Relaxed structures from a DFT study of an adlayer of PhEt on Ru(10-11)

They can include metastable forms and reference structures, such as a clean host or a free molecule. Learned potentials proposed many of the starting structures, and made any amorphous part.

A slab (C24H30Ru56), relaxed in rev-vdW-DF2 with the first 28 atoms held:
110
Lattice="9.7555 0 0 -4.8777 9.4871 0 0 0 25" pbc="T T F"
Ru 3.493 0 6
Ru 8.371 1.355 6
Ru 3.493 2.711 6
Ru -1.385 4.066 6
Ru 3.493 5.421 6
Ru -1.385 6.777 6
Ru 3.493 8.132 6
Ru 0.866 0 6.343
Ru 5.743 1.355 6.343
Ru 0.866 2.711 6.343
Ru 5.744 4.066 6.343
Ru 0.866 5.421 6.343
Ru 5.744 6.777 6.343
Ru 0.866 8.132 6.343
Ru 7.241 0 8.058
Ru 2.363 1.355 8.058
Ru 7.241 2.711 8.058
Ru 2.363 4.066 8.058
Ru -2.515 5.421 8.058
Ru 2.363 6.777 8.058
Ru -2.515 8.132 8.058
Ru 4.614 0 8.401
Ru -0.264 1.355 8.401
Ru 4.614 2.711 8.401
Ru -0.264 4.066 8.401
Ru 4.614 5.421 8.401
Ru -0.264 6.777 8.401
Ru 4.614 8.132 8.401
Ru 1.202 0.007 10.134
Ru 6.071 1.372 10.134
Ru 1.216 2.713 10.136
Ru 1.209 5.425 10.105
Ru 6.08 6.773 10.131
Ru 1.234 8.128 10.123
Ru 6.095 4.069 10.195
Ru -1.391 8.165 10.446
Ru 3.463 1.365 10.487
Ru 8.348 2.708 10.496
Ru 3.48 4.09 10.525
Ru -1.411 5.405 10.457
Ru 3.478 6.776 10.532
Ru 3.479 9.482 10.515
Ru 4.997 0.002 12.11
Ru 0.122 1.366 12.143
Ru 0.113 4.043 12.081
Ru 0.153 6.779 12.077
Ru 5.036 2.713 12.159
Ru 4.998 5.435 12.194
Ru 5.018 8.132 12.194
Ru 2.369 0 12.361
Ru -2.391 6.839 12.405
Ru 7.28 1.388 12.53
Ru 2.333 5.407 12.515
Ru 2.378 8.146 12.489
Ru 7.273 4.152 12.559
Ru 2.418 2.614 12.664
C 4.893 0.44 14.187
C 0.081 3.909 14.175
C 4.793 6.774 14.207
C 0.497 8.582 14.244
C 5.848 1.533 14.252
C 0.622 2.558 14.257
C 5.294 5.421 14.298
C 5.652 7.919 14.276
H 3.854 0.667 14.412
H -0.123 1.749 14.383
C 0.978 5.029 14.395
H 3.749 6.936 14.437
C -2.681 7.648 14.419
H -0.226 7.789 14.421
H 5.443 2.526 14.488
H -0.969 4.022 14.465
C -2.191 6.306 14.514
C 2.364 4.8 14.623
C 6.699 5.123 14.603
C 7.191 1.259 14.743
C 2.834 3.422 14.703
H 4.61 4.714 14.743
C 1.842 8.328 14.725
H -4.503 8.829 14.717
C 1.929 2.328 14.81
H 0.558 5.964 14.756
H -2.039 8.453 14.787
H -1.196 6.18 14.946
C 2.631 9.417 15.148
H 7.737 2.066 15.234
H 3.8 3.253 15.185
H 2.909 5.543 15.211
H 2.004 7.374 15.233
H 1.607 0.388 15.739
C 2.121 1.337 15.935
C 6.852 4.385 15.944
H 6.256 3.46 15.955
H 3.187 1.107 16.091
H -1.855 4.093 16.125
H 9.285 0.458 16.258
H 3.976 8.22 16.349
C 3.565 9.24 16.314
H 5.334 5.554 17.007
H 0.522 2.257 17.126
C 6.393 5.268 17.117
C 1.577 1.958 17.235
H -2.771 6.194 17.173
H 2.149 2.86 17.501
C 7.67 0.028 17.619
H 7.27 1.053 17.632
H 1.947 8.819 17.727
H 1.648 1.245 18.07
H 6.501 4.734 18.074
H 3.455 9.392 18.489

A slab (C24H30Ru56), relaxed in rev-vdW-DF2 with the first 28 atoms held:
110
Lattice="9.7555 0 0 -4.8777 9.4871 0 0 0 25" pbc="T T F"
Ru 3.493 0 6
Ru 8.371 1.355 6
Ru 3.493 2.711 6
Ru -1.385 4.066 6
Ru 3.493 5.421 6
Ru -1.385 6.777 6
Ru 3.493 8.132 6
Ru 0.866 0 6.343
Ru 5.743 1.355 6.343
Ru 0.866 2.711 6.343
Ru 5.744 4.066 6.343
Ru 0.866 5.421 6.343
Ru 5.744 6.777 6.343
Ru 0.866 8.132 6.343
Ru 7.241 0 8.058
Ru 2.363 1.355 8.058
Ru 7.241 2.711 8.058
Ru 2.363 4.066 8.058
Ru -2.515 5.421 8.058
Ru 2.363 6.777 8.058
Ru -2.515 8.132 8.058
Ru 4.614 0 8.401
Ru -0.264 1.355 8.401
Ru 4.614 2.711 8.401
Ru -0.264 4.066 8.401
Ru 4.614 5.421 8.401
Ru -0.264 6.777 8.401
Ru 4.614 8.132 8.401
Ru 1.195 0.007 10.106
Ru 1.217 2.696 10.144
Ru 6.103 4.082 10.127
Ru 6.077 6.776 10.121
Ru 1.224 8.141 10.137
Ru 6.094 1.371 10.159
Ru 1.231 5.427 10.161
Ru 8.363 0.045 10.525
Ru 3.477 1.346 10.493
Ru 8.362 2.707 10.477
Ru 3.461 4.079 10.482
Ru -1.384 5.443 10.484
Ru 3.489 6.797 10.481
Ru -1.425 8.133 10.485
Ru 4.996 0.022 12.142
Ru 0.173 4.067 12.121
Ru 5.026 8.124 12.113
Ru 5.012 2.747 12.164
Ru 5.002 5.454 12.164
Ru 0.127 6.75 12.153
Ru 0.16 1.31 12.299
Ru 7.281 4.101 12.387
Ru 2.389 8.145 12.41
Ru 7.249 1.367 12.507
Ru 2.435 2.708 12.457
Ru -2.48 9.458 12.503
Ru 2.381 5.439 12.584
Ru -2.487 6.762 12.56
C -0.314 2.539 14.011
C 8.001 2.721 14.054
H 0.283 3.474 14.143
C 0.488 8.027 14.113
C 5.024 4.138 14.187
C 4.124 3.006 14.261
H 7.715 3.803 14.261
C 4.526 5.493 14.29
C -0.232 6.789 14.276
C -0.176 9.289 14.278
H 1.56 8.037 14.399
C 2.716 3.226 14.512
C -2.358 8.071 14.482
C -1.615 9.322 14.459
C 0.216 1.324 14.604
H 6.006 3.987 14.625
C 2.259 4.593 14.646
C -1.666 6.791 14.577
C 7.2 1.728 14.737
H 4.512 2.094 14.697
C 3.139 5.71 14.677
H 0.317 5.957 14.705
H 5.228 6.24 14.673
H 5.292 0.55 14.791
H 1.278 1.28 14.777
H -3.336 8.111 14.962
H 2.892 0.642 15.096
H 6.213 2.053 15.054
H 2.243 2.524 15.201
H 1.332 4.706 15.218
H 3.385 7.685 15.51
C 9.193 0.596 15.578
C 7.837 0.782 15.605
H -1.529 4.933 15.673
H 6.641 5.712 15.808
C -2.034 5.911 15.764
C 2.918 6.725 15.775
H 1.845 6.913 15.927
H 7.214 0.288 16.357
H 5.072 8.251 16.485
H 1.232 0.17 16.654
C -4.702 9.339 16.672
H 4.567 5.985 17.028
C 3.486 6.179 17.096
C -1.593 6.561 17.085
H -0.509 6.758 17.086
H -2.106 7.523 17.243
H 2.995 5.227 17.357
H -1.821 5.907 17.941
H 3.319 6.885 17.922
C 9.377 0.095 18.079
H 3.463 9.23 18.18
H -0.367 1.168 18.322
H -4.652 9.05 18.829

A slab (C24H30Ru56), relaxed in rev-vdW-DF2 with the first 28 atoms held:
110
Lattice="9.7555 0 0 -4.8777 9.4871 0 0 0 25" pbc="T T F"
Ru 3.493 0 6
Ru 8.371 1.355 6
Ru 3.493 2.711 6
Ru -1.385 4.066 6
Ru 3.493 5.421 6
Ru -1.385 6.777 6
Ru 3.493 8.132 6
Ru 0.866 0 6.343
Ru 5.743 1.355 6.343
Ru 0.866 2.711 6.343
Ru 5.744 4.066 6.343
Ru 0.866 5.421 6.343
Ru 5.744 6.777 6.343
Ru 0.866 8.132 6.343
Ru 7.241 0 8.058
Ru 2.363 1.355 8.058
Ru 7.241 2.711 8.058
Ru 2.363 4.066 8.058
Ru -2.515 5.421 8.058
Ru 2.363 6.777 8.058
Ru -2.515 8.132 8.058
Ru 4.614 0 8.401
Ru -0.264 1.355 8.401
Ru 4.614 2.711 8.401
Ru -0.264 4.066 8.401
Ru 4.614 5.421 8.401
Ru -0.264 6.777 8.401
Ru 4.614 8.132 8.401
Ru 1.218 0.007 10.144
Ru 6.081 1.356 10.141
Ru 1.208 2.706 10.125
Ru 6.074 4.079 10.149
Ru 6.08 6.782 10.136
Ru 1.208 8.146 10.138
Ru 1.205 5.433 10.16
Ru 3.493 1.355 10.51
Ru 8.334 2.73 10.462
Ru 3.481 4.056 10.476
Ru -1.418 5.428 10.508
Ru 3.471 6.795 10.487
Ru -1.396 8.132 10.523
Ru 3.459 9.474 10.479
Ru 0.135 1.367 12.103
Ru 4.97 2.708 12.145
Ru 0.126 4.053 12.135
Ru 5.017 0.02 12.237
Ru 4.989 5.445 12.152
Ru 0.137 6.78 12.154
Ru 4.989 8.135 12.162
Ru 2.332 2.702 12.387
Ru 7.239 4.055 12.401
Ru 2.36 8.148 12.385
Ru 2.361 0.007 12.482
Ru 2.335 5.426 12.493
Ru 7.367 1.381 12.597
Ru -2.462 6.722 12.58
H -0.079 4.097 13.951
C 1.053 4.454 14.113
H 0.178 6.461 14.139
C 4.744 7.383 14.236
C 4.614 1.204 14.29
C 5.101 2.567 14.255
C 6.549 2.744 14.324
C 1.141 5.896 14.333
C 5.112 8.755 14.286
C 5.515 0.095 14.378
C 5.746 6.333 14.356
H 3.717 7.088 14.449
H 9.23 0.006 14.491
C -3.269 9.161 14.476
C 6.939 0.358 14.553
H 3.579 1.067 14.587
H 6.895 3.768 14.572
C -2.306 8.093 14.582
H 4.462 3.344 14.688
H 5.377 5.359 14.705
C -2.658 6.703 14.732
C 7.433 1.689 14.755
H 0.285 8.645 14.807
H 1.6 2.496 14.905
C 1.757 3.573 15.022
H -1.339 8.354 15.002
H 2.655 9.023 14.964
H 1.779 0.571 15.082
H -1.68 4.887 15.434
H -0.799 3.008 15.49
C 1.859 6.346 15.498
H -0.406 1.309 15.732
C 8.521 2.03 15.743
C -1.892 5.911 15.772
H 1.832 7.404 15.766
H -0.911 6.381 15.937
C 2.48 4.053 16.097
C 2.516 5.463 16.324
H 3.231 2.12 16.656
H 6.142 5.353 17.008
C 3.119 3.123 17.098
C -2.648 5.874 17.108
C 7.928 2.083 17.16
H 7.089 2.794 17.21
H 3.046 5.846 17.201
H 4.14 3.474 17.331
H 7.548 1.095 17.462
H -2.857 6.895 17.465
H -1.069 2.399 17.893
H -2.057 5.355 17.877
H 1.307 2.616 18.197
C 2.311 3.019 18.399
H 2.185 4.006 18.87
H 2.809 2.357 19.122
